Relaxed surfaces of AgCo2Se4 (Fd-3m)

Miller indices refer to the conventional cell with roughly a = 10.3 Å. A slab's termination, or an adsorbate's site, needn't be the most stable one. Unless it was free, the lattice is the bulk crystal's, which may come from another functional.

A (511) slab (12 Ag, 24 Co and 48 Se atoms), relaxed in r2SCAN+rVV10 with the first 32 atoms held:
84
Lattice="7.1991 0 0 -3.5995 18.7038 0 0 0 26.7488" pbc="T T F"
Se 0.252 0.741 11.437
Se 3.347 0.741 11.437
Ag 5.399 4.503 11.364
Se -1.8 9.851 11.368
Se 1.8 9.754 11.711
Co 1.8 2.425 12.098
Se -1.8 13.799 12.485
Ag 5.399 0.346 12.833
Se 0.252 4.108 12.76
Se 3.347 4.108 12.76
Se 1.8 13.702 12.828
Co 1.8 5.888 13.078
Co 0 15.24 13.078
Co 3.6 15.24 13.078
Ag -1.8 11.43 13.323
Se -1.8 16.778 13.328
Se 0.252 7.669 13.396
Se 3.347 7.669 13.396
Se 1.8 16.681 13.671
Co 1.8 9.352 14.058
Se 1.8 2.023 14.445
Se 0.252 11.035 14.719
Se 3.347 11.035 14.719
Se 5.399 1.926 14.788
Ag 5.399 7.274 14.792
Co 0 3.464 15.037
Co 3.6 3.464 15.037
Co 1.8 12.816 15.037
Se 1.8 5.001 15.287
Ag -1.8 18.357 15.282
Se 0.252 14.596 15.356
Se 3.347 14.596 15.356
Se 3.953 6.207 7.166
Se -0.215 5.841 7.593
Ag 1.794 7.773 7.75
Co 5.508 7.547 8.337
Se 5.397 0.171 8.402
Ag 2.158 5.212 8.778
Co 5.144 5.183 8.769
Se 3.833 9.135 8.796
Se -0.128 9.2 8.797
Se -1.82 18.594 8.857
Co 0.018 1.425 9.279
Co 3.555 1.387 9.282
Se 5.357 2.951 9.309
Co -1.776 10.836 9.343
Se -0.332 12.638 9.403
Se 3.95 12.613 9.405
Ag 1.802 16.667 9.534
Se 1.806 2.885 9.716
Co -1.8 14.198 10.282
Se 5.363 6.878 10.504
Ag 1.807 12.168 10.745
Se -0.249 15.901 10.768
Se 3.846 15.896 10.768
Se 1.8 6.763 10.866
Co 0.016 8.319 11.095
Co 3.578 8.319 11.106
Co -1.801 17.684 11.133
Se 5.386 4.861 15.584
Co 1.803 16.259 15.964
Se 1.794 8.916 16.453
Se 0.299 17.939 16.602
Se 3.307 17.949 16.596
Se 5.392 8.921 16.803
Co 3.572 10.424 16.849
Ag -1.801 14.061 16.824
Co 5.399 0.997 16.949
Co 0.003 10.423 16.858
Ag 2.615 6.612 17.177
Se 3.741 2.664 17.323
Se -0.22 2.772 17.332
Se 1.787 11.947 17.309
Se -1.803 11.673 17.68
Co 5.307 4.332 17.792
Ag 1.736 1.184 18.13
Se 1.822 15.799 18.33
Se -0.992 6.205 18.694
Co 0.094 17.29 18.743
Co 3.539 17.312 18.738
Se -1.787 15.854 18.793
Se 3.965 5.721 19.14
Se 5.407 0.119 19.253
Se -1.781 18.151 19.982

A (311) slab (16 Ag, 32 Co and 64 Se atoms), relaxed in r2SCAN+rVV10:
112
Lattice="12.4692 0 0 4.1564 13.7852 0 0 0 26.6788" pbc="T T F"
Se 7.695 1.054 7.453
Se 9.785 7.914 7.56
Se 1.615 1.405 7.782
Se 3.551 8.285 7.779
Se 8.705 5.101 7.862
Se 10.494 12.98 7.953
Se 2.278 4.933 8.2
Se 4.25 11.841 8.214
Ag 13.795 9.085 8.546
Ag 11.843 1.989 8.638
Se 4.025 0.564 8.727
Co 4.12 6.225 8.839
Co 5.114 9.741 8.844
Co 6.188 13.052 8.819
Co 3.177 2.877 8.875
Ag 7.333 3.17 8.95
Co 10.507 6.134 8.881
Co 8.278 7.014 8.931
Se 6.065 7.571 9.072
Ag 9.22 9.81 9.09
Co 12.446 13.292 9.091
Se 5.005 4.152 9.539
Se 6.999 10.978 9.497
Se 12.403 7.282 9.633
Se 11.544 4.248 9.666
Se 13.418 11.282 9.704
Se 10.285 0.412 9.77
Co 13.566 5.316 10.292
Co 15.561 12.177 10.339
Se 2.287 3.364 10.896
Se 3.149 6.293 10.892
Se 9.572 6.529 10.943
Se 4.269 10.226 10.891
Se 5.19 13.144 10.86
Ag 4.966 0.392 11.11
Se 11.673 13.426 11.216
Se 8.438 3.047 11.3
Se 10.532 10.047 11.274
Ag 7.106 7.24 11.384
Co 4.19 4.394 11.824
Co 10.361 4.366 11.769
Co 11.406 7.887 11.753
Co 6.22 11.239 11.791
Co 9.348 0.932 11.916
Co 12.461 11.303 11.898
Ag 0.999 1.554 12.103
Ag 3.11 8.428 12.237
Se 12.293 5.705 12.271
Se 14.426 12.557 12.381
Se 13.197 9.169 12.629
Se 8.166 12.324 12.637
Se 11.133 2.306 12.659
Se 5.223 2.422 12.671
Se 6.116 5.407 12.787
Se 7.278 9.339 12.764
Co 9.348 10.371 13.321
Co 7.278 3.415 13.358
Se 9.347 4.446 13.915
Se 10.509 8.378 13.892
Se 8.459 1.461 14.042
Se 11.403 11.364 14.008
Se 5.493 11.479 14.02
Se 3.428 4.616 14.05
Se 2.2 1.228 14.297
Ag 13.515 5.357 14.442
Se 4.332 8.08 14.408
Ag 15.626 12.231 14.576
Co 4.164 2.482 14.781
Co 7.278 12.853 14.763
Co 10.406 2.546 14.887
Co 5.219 5.898 14.926
Co 6.265 9.419 14.91
Co 12.436 9.392 14.854
Ag 9.52 6.545 15.295
Se 6.094 3.738 15.405
Se 8.187 10.738 15.379
Se 4.952 0.359 15.463
Ag 11.659 13.393 15.569
Se 7.054 7.256 15.735
Se 11.436 0.641 15.819
Se 12.356 3.559 15.787
Se 13.477 7.492 15.786
Se 14.339 10.422 15.783
Co 1.064 1.608 16.339
Co 3.06 8.469 16.387
Se 6.34 13.374 16.909
Se 3.207 2.503 16.975
Se 4.222 6.503 17.045
Se 5.081 9.537 17.013
Se 11.62 9.633 17.14
Se 9.627 2.807 17.182
Co 4.179 0.493 17.588
Ag 7.405 3.975 17.589
Se 10.561 6.214 17.607
Co 8.348 6.772 17.748
Ag 9.293 10.615 17.729
Co 11.512 4.045 17.835
Co 12.505 7.56 17.84
Co 6.118 7.651 17.798
Co 13.449 10.908 17.804
Co 10.438 0.733 17.86
Ag 4.783 11.796 18.041
Se 12.6 13.221 17.952
Ag 2.831 4.7 18.133
Se 12.376 1.944 18.465
Se 14.348 8.852 18.479
Se 6.131 0.805 18.726
Se 7.921 8.685 18.817
Se 13.075 5.501 18.9
Se 15.01 12.38 18.897
Se 6.84 5.871 19.119
Se 8.931 12.731 19.226

A (311) slab (8 Ag, 16 Co and 32 Se atoms), relaxed in r2SCAN+rVV10 with the first 20 atoms held:
56
Lattice="7.1991 0 0 -3.5995 11.9384 0 0 0 27.5" pbc="T T F"
Ag 5.399 0.543 11.475
Se -1.8 10.158 11.59
Se 1.8 10.006 11.912
Se 0.252 4.265 12.02
Se 3.347 4.265 12.02
Co 1.8 5.969 12.626
Se 0.252 7.673 13.232
Se 3.347 7.673 13.232
Se 1.8 1.932 13.339
Se 5.399 1.78 13.662
Ag -1.8 11.396 13.777
Co 0 3.256 14.161
Co 3.6 3.256 14.161
Co 1.8 9.225 14.161
Ag -1.8 7.054 14.544
Se 1.8 4.732 14.659
Se 5.399 4.58 14.982
Se 0.252 10.777 15.089
Se 3.347 10.777 15.089
Co 5.399 0.543 15.695
Se 5.425 1.251 6.959
Se 1.775 0.676 7.454
Co 3.544 2.03 8.185
Co 0.068 2.138 8.168
Se 5.339 3.581 8.325
Ag 1.725 11.321 8.668
Se 1.858 3.534 8.824
Ag 3.405 5.738 8.927
Se -0.235 9.678 8.935
Se 3.72 9.724 8.946
Co -1.826 11.332 9.559
Se 0.29 1.148 10.197
Se 3.282 1.104 10.227
Se -1.852 7.406 10.189
Se 1.819 7.156 10.528
Ag 5.435 4.854 10.638
Co 1.803 2.699 11.125
Co -0.001 8.695 11.058
Co 3.582 8.703 11.089
Se -0.255 2.253 16.335
Se 3.853 2.253 16.337
Se 1.798 8.412 16.395
Se -1.803 8.331 16.736
Ag 1.8 5.845 16.994
Co 5.398 3.842 17.081
Co 0.065 9.786 17.208
Co 3.532 9.786 17.209
Ag 1.799 2.011 17.779
Se 1.798 11.29 17.791
Se -1.801 11.336 17.883
Se -0.355 5.2 18.264
Se 3.951 5.198 18.267
Co -1.802 6.998 18.616
Co -1.801 9.375 18.783
Se 0.036 8.391 19.344
Se 3.561 8.392 19.345

A (110) slab (12 Ag, 24 Co and 48 Se atoms), relaxed in r2SCAN+rVV10 with the first 36 atoms held:
84
Lattice="10.1811 0 0 0 14.3982 0 0 0 25.1986" pbc="T T F"
Se 0.178 1.8 10.8
Se 10.003 5.399 10.8
Se 0.178 8.999 10.8
Se 10.003 12.598 10.8
Co 2.545 1.8 11.052
Co 7.636 5.399 11.052
Co 2.545 8.999 11.052
Co 7.636 12.598 11.052
Se 4.912 1.8 11.304
Se 5.269 5.399 11.304
Se 4.912 8.999 11.304
Se 5.269 12.598 11.304
Co 5.091 0 12.851
Se 2.724 0.252 12.851
Ag 8.908 1.8 12.851
Se 2.724 3.347 12.851
Co 5.091 3.6 12.851
Se 7.458 3.852 12.851
Ag 1.273 5.399 12.851
Se 7.458 6.947 12.851
Co 5.091 7.199 12.851
Se 2.724 7.451 12.851
Ag 8.908 8.999 12.851
Se 2.724 10.547 12.851
Co 5.091 10.799 12.851
Se 7.458 11.051 12.851
Ag 1.273 12.598 12.851
Se 7.458 14.146 12.851
Se 4.912 1.8 14.399
Se 5.269 5.399 14.399
Se 4.912 8.999 14.399
Se 5.269 12.598 14.399
Co 2.545 1.8 14.651
Co 7.636 5.399 14.651
Co 2.545 8.999 14.651
Co 7.636 12.598 14.651
Se 4.441 2.444 6.889
Se 5.72 4.744 6.892
Se 0.13 1.818 7.598
Se 10.041 5.376 7.601
Se 9.95 8.942 7.555
Se 0.225 12.654 7.555
Co 2.381 2.201 7.767
Co 7.786 4.997 7.765
Ag 5.798 1.639 8.848
Co 1.501 8.979 8.828
Co 8.661 12.621 8.808
Ag 4.375 5.544 8.862
Ag 6.105 8.677 9.107
Ag 4.082 12.925 9.105
Co 0.039 0.055 9.223
Se 2.378 0.403 9.15
Se 7.799 6.792 9.151
Co 10.135 7.139 9.221
Co 10.178 10.804 9.24
Co 0.002 3.6 9.258
Se 7.746 0.062 9.449
Se 2.431 7.139 9.446
Se 2.453 10.831 9.387
Se 7.723 10.77 9.385
Se 2.375 3.598 9.481
Se 7.809 3.6 9.48
Se 0.189 1.739 14.839
Se 9.979 12.676 14.822
Se 10.002 5.283 14.904
Se 0.191 9.129 14.896
Ag 3.382 5.293 15.999
Ag 6.81 9.129 15.99
Co 10.179 7.204 16.062
Ag 6.89 1.755 16.159
Ag 3.291 12.661 16.153
Co 0.243 11.006 16.335
Co 9.96 3.422 16.351
Co 10.174 0.012 16.465
Se 7.982 6.977 16.523
Se 2.195 7.432 16.52
Se 2.084 3.25 16.602
Se 7.718 4.127 16.595
Se 2.471 10.291 16.588
Se 8.12 11.159 16.622
Se 2.321 0.609 16.687
Se 7.853 13.796 16.665
Se 9.25 1.751 17.725
Se 0.937 12.674 17.726

A (210) slab (10 Ag, 20 Co and 40 Se atoms), relaxed in r2SCAN+rVV10 with the first 25 atoms held:
70
Lattice="10.1811 0 0 -5.0905 11.3828 0 0 0 26.1017" pbc="T T F"
Se 4.912 10.324 10.934
Ag 6.363 2.846 11.264
Se -0.178 6.75 11.594
Co 0 1.138 11.833
Se 2.367 1.377 11.753
Co -2.545 6.83 11.833
Se 7.814 0.899 11.913
Se 5.269 6.909 12.072
Ag -1.273 10.814 12.402
Se 0.178 3.335 12.732
Se 2.724 9.345 12.891
Co 2.545 3.415 12.971
Co 5.091 9.106 12.971
Se -2.724 8.867 13.051
Se 4.912 3.495 13.21
Ag 1.273 7.399 13.54
Se 4.912 11.303 13.87
Se 7.458 5.931 14.03
Co 7.636 0 14.109
Co 5.091 5.691 14.109
Se 2.724 5.452 14.189
Se 5.269 0.08 14.349
Ag -1.273 3.984 14.679
Se 5.269 7.888 15.008
Se 2.724 2.516 15.168
Se 7.213 4.294 7.069
Se 5.672 5.923 7.832
Se 2.94 0.537 8.07
Se 2.28 11.139 8.506
Ag 7.67 2.273 8.612
Se 0.013 5.796 8.646
Co -2.284 5.889 8.587
Co 5.164 0.296 8.727
Se 4.73 2.432 9.324
Ag -3.404 10.126 9.255
Se 2.375 8.163 9.52
Co 2.46 2.238 9.686
Se 0.047 2.362 9.718
Se -2.267 7.894 9.679
Co 0.088 7.908 9.682
Ag 4.029 6.149 9.88
Se 0.206 10.191 10.419
Se 7.863 4.843 10.618
Co 0.015 4.549 10.717
Co 2.555 10.218 10.713
Se 2.368 4.326 10.756
Co -2.545 7.982 15.181
Co 5.068 2.278 15.296
Se 7.441 2.032 15.37
Se -0.203 8.066 15.423
Ag 0.937 0.881 16.002
Se -2.448 10.153 16.127
Se 4.885 4.481 16.185
Co 2.541 4.605 16.266
Se 2.305 10.321 16.307
Co -0.105 10.216 16.389
Se 0.204 4.614 16.731
Co -1.207 2.812 17.131
Ag 4.03 8.48 17.29
Se 5.058 1.013 17.379
Co 7.39 0.979 17.394
Co 0.035 6.916 17.367
Se -2.313 7.082 17.372
Se 2.333 6.532 17.583
Ag 6.778 4.857 17.85
Se 9.647 0.865 18.022
Co -2.306 9.216 18.109
Se -0.032 8.989 18.461
Se 7.57 2.749 18.894
Se 5.858 9.366 18.891

A (221) slab (12 Ag, 24 Co and 48 Se atoms), relaxed in r2SCAN+rVV10 with the first 32 atoms held:
84
Lattice="7.1991 0 0 0 21.5973 0 0 0 24.5811" pbc="T T F"
Se 1.8 11.146 10.415
Co 0 16.798 10.594
Co 3.6 16.798 10.594
Se 5.399 0.852 10.772
Se 1.8 0.516 10.891
Ag 1.8 4.799 11.018
Co 1.8 8.999 11.442
Se 3.852 14.566 11.383
Se 6.947 14.566 11.383
Co 1.8 19.798 11.442
Se 3.852 3.431 11.502
Se 6.947 3.431 11.502
Ag 1.8 13.198 11.866
Se 1.8 17.482 11.993
Se 5.399 17.146 12.112
Co 0 1.2 12.291
Co 3.6 1.2 12.291
Se 1.8 6.851 12.469
Se 5.399 6.515 12.588
Ag 5.399 10.799 12.715
Co 5.399 4.199 13.139
Co 5.399 14.998 13.139
Se 0.252 20.566 13.08
Se 3.347 20.566 13.08
Se 0.252 9.431 13.198
Se 3.347 9.431 13.198
Ag 5.399 19.198 13.563
Se 5.399 1.884 13.69
Se 1.8 1.548 13.809
Co 0 7.199 13.987
Co 3.6 7.199 13.987
Se 5.399 12.851 14.166
Se 1.81 10.073 7.423
Se 5.408 9.82 7.655
Ag 1.816 13.983 7.736
Se 6.609 1.96 7.75
Se 4.016 12.886 8.029
Se 6.818 12.881 8.048
Se 3.781 2.532 8.122
Se 1.941 5.729 8.352
Co 1.867 7.981 8.382
Se 5.695 4.916 8.517
Ag 6.644 21.218 8.577
Co 3.677 10.724 8.901
Co 7.134 10.713 8.898
Ag 1.429 2.67 9.087
Se 1.799 16.143 9.05
Se 5.402 16.116 9.132
Co 3.631 4.494 9.163
Co 5.435 2.892 9.745
Co 1.802 18.175 9.727
Se 0.205 8.532 9.794
Co 5.405 13.787 9.782
Ag 5.335 6.907 9.947
Se 3.427 8.6 9.857
Se 3.664 19.224 9.964
Se 7.109 19.214 9.991
Se 5.406 11.468 10.321
Se 1.806 12.529 14.26
Se 0.064 4.773 14.617
Se 3.509 4.783 14.59
Ag 1.735 17.09 14.634
Se 7.027 15.397 14.724
Co 1.805 10.21 14.799
Se 3.805 15.465 14.787
Co 1.836 21.105 14.837
Co 5.401 5.822 14.854
Se 1.802 7.881 15.449
Co 0.032 19.503 15.419
Se 5.399 7.854 15.531
Ag 5.029 21.327 15.494
Co 0.077 13.273 15.68
Co 3.534 13.284 15.683
Ag 3.044 2.779 16.004
Se 2.095 19.081 16.064
Co 5.466 16.016 16.199
Se 5.541 18.268 16.229
Se 3.219 11.116 16.533
Se 0.182 21.465 16.459
Se 0.416 11.111 16.552
Se 3.01 0.439 16.831
Ag 5.415 10.014 16.845
Se 1.809 14.177 16.926
Se 5.41 13.924 17.158

A (511) slab (12 Ag, 24 Co and 48 Se atoms), relaxed in r2SCAN+rVV10 with the first 40 atoms held:
84
Lattice="7.1991 0 0 -3.5995 18.7038 0 0 0 27.7285" pbc="T T F"
Se 1.8 8.95 11.506
Se 5.399 8.853 11.849
Se 0.252 17.963 11.78
Se 3.347 17.963 11.78
Ag -1.8 14.201 11.853
Co 5.399 1.039 12.098
Co 0 10.391 12.098
Co 3.6 10.391 12.098
Ag 1.8 6.581 12.343
Se 1.8 11.929 12.348
Se -0.252 2.819 12.417
Se 3.852 2.819 12.417
Se -1.8 11.832 12.691
Co 5.399 4.503 13.078
Se 1.8 15.878 13.465
Se -0.252 6.186 13.739
Se 3.852 6.186 13.739
Ag 1.8 2.425 13.813
Se -1.8 15.781 13.808
Co 5.399 7.966 14.058
Co 0 17.318 14.058
Co 3.6 17.318 14.058
Se 5.399 0.152 14.307
Ag 1.8 13.508 14.303
Se -0.252 9.747 14.376
Se 3.852 9.747 14.376
Se 1.8 0.055 14.65
Co -1.8 11.43 15.037
Se 5.399 4.101 15.424
Se -0.252 13.113 15.699
Se 3.852 13.113 15.699
Se 1.8 4.004 15.767
Ag 1.8 9.352 15.772
Co 0 5.542 16.017
Co 3.6 5.542 16.017
Co -1.8 14.894 16.017
Ag 5.399 1.732 16.262
Se 5.399 7.08 16.267
Se -0.252 16.674 16.335
Se 3.852 16.674 16.335
Se -0.039 4.529 7.841
Se 3.638 4.527 7.84
Co 1.801 6.023 8.363
Se 0.373 7.858 8.42
Se 3.228 7.857 8.42
Co 1.8 3.641 8.539
Co 1.801 9.445 9.35
Se 1.8 1.833 9.718
Ag 5.4 7.373 9.726
Se 5.4 1.879 9.835
Se 0.194 11.118 9.783
Se 3.406 11.119 9.781
Co -0.064 3.458 10.164
Co 3.664 3.458 10.164
Co 1.8 12.779 10.311
Ag -1.799 18.005 10.32
Se 1.801 4.965 10.407
Se 0.338 14.632 10.416
Se 3.261 14.631 10.417
Se 5.399 4.943 10.744
Co 1.799 16.228 11.283
Se 1.831 6.947 16.693
Co -1.798 18.366 16.957
Se -1.865 10.986 17.452
Se 0.296 1.346 17.608
Se 3.283 1.377 17.576
Ag 3.847 8.783 17.62
Se 1.844 10.988 17.821
Co -0.027 12.462 17.842
Ag 1.857 16.168 17.78
Co 3.598 12.551 17.859
Co 1.782 3.177 17.959
Se 0.158 4.881 18.294
Se 3.398 4.905 18.301
Se -1.77 14.016 18.307
Ag 5.37 3.346 18.839
Se 1.714 13.768 18.751
Se -1.753 17.901 19.354
Ag -0.182 15.743 19.585
Co 3.539 0.772 19.733
Co 0.067 0.683 19.764
Se 1.744 17.932 19.831
Se 1.78 2.235 20.243
Se 5.416 1.74 20.808
